Computed properties of ScLaSi2 (Amm2)

ScLaSi2 was derived from CaLaSi2 (Amm2; itself a constructed crystal) by replacing Ca by Sc.

Structure relaxed by r2SCAN in our DFT code. Relaxed separately: the hybrid HSE06 (our DFT code).

Computing times, on virtual CPUs of a shared AMD EPYC server
Method | k-points | One run
r2SCAN (our DFT code) | 9×9×9 | 62 s on 1 CPU
SCAN (VASP) | 9×9×9 | not given
TM (VASP) | 9×9×9 | not given
HSE06 (our DFT code) | 7×7×7 | 64 s on 2 CPUs
HSE12 (our DFT code) | 7×7×7 | 1.7 min on 2 CPUs
One run is the wall time to compute the 4-atom cell from scratch, at fixed geometry with those k-points, plus any analysis of its bands, orbitals and charges, which differs between methods.

The plasma energy is the unscreened one, from the bands' slopes on the Fermi surface, which was sampled on a fine grid of its own, and not on the k-mesh. It is not the plasmon's energy, which is shifted by transitions between bands. Among metals that have been measured, Drude fits to optical data mostly come within 10% of such values for simple and noble metals. They are up to about 40% lower for transition metals and their compounds, and lower still for strongly correlated ones. The mean over directions is a root mean square. The resistivity is only the part that phonons cause in a perfect, ordered crystal, by the Boltzmann equation with harmonic phonons and no thermal expansion. In tests, half of 74 compounds measured 1.1 to 2 times r2SCAN's value, or 1.2 to 2.1 times PBEsol's, in part from their defects. A quarter measured more, carbides often several times as much, and a few about a third less than was computed. The mean over directions is the inverse of the mean conductivity, and is near a polycrystal's value. HSE06 tends to make a metal's bands too wide and its moments too large, so a GGA is often nearer to measurement.

The crystal is orthorhombic (Amm2). Its primitive cell in extended XYZ format, in Å:
4
Lattice="3.8373 0 0 0 2.1417 5.4535 0 -2.1417 5.4535" pbc="T T T"
Si 0 0 3.295
Si 1.919 0 4.824
Sc 0 0 10.798
La 1.919 0 7.837

Formation energy (eV/atom): r2SCAN gives −0.724, HSE06 gives −0.746
Volume per atom (Å³): r2SCAN gives 22.41, HSE06 gives 22.14
Resistivity from phonons at 300 K (mean over directions), in μΩ cm: r2SCAN gives 54.4
Drude plasma energy (mean over directions), in eV: r2SCAN gives 2.98

It has no band gap in r2SCAN, and the states at the Fermi level are mainly Sc d and La d. It has none in HSE06 or HSE12 either.

At 0 K, r2SCAN finds no imaginary vibration in a supercell of 108 atoms.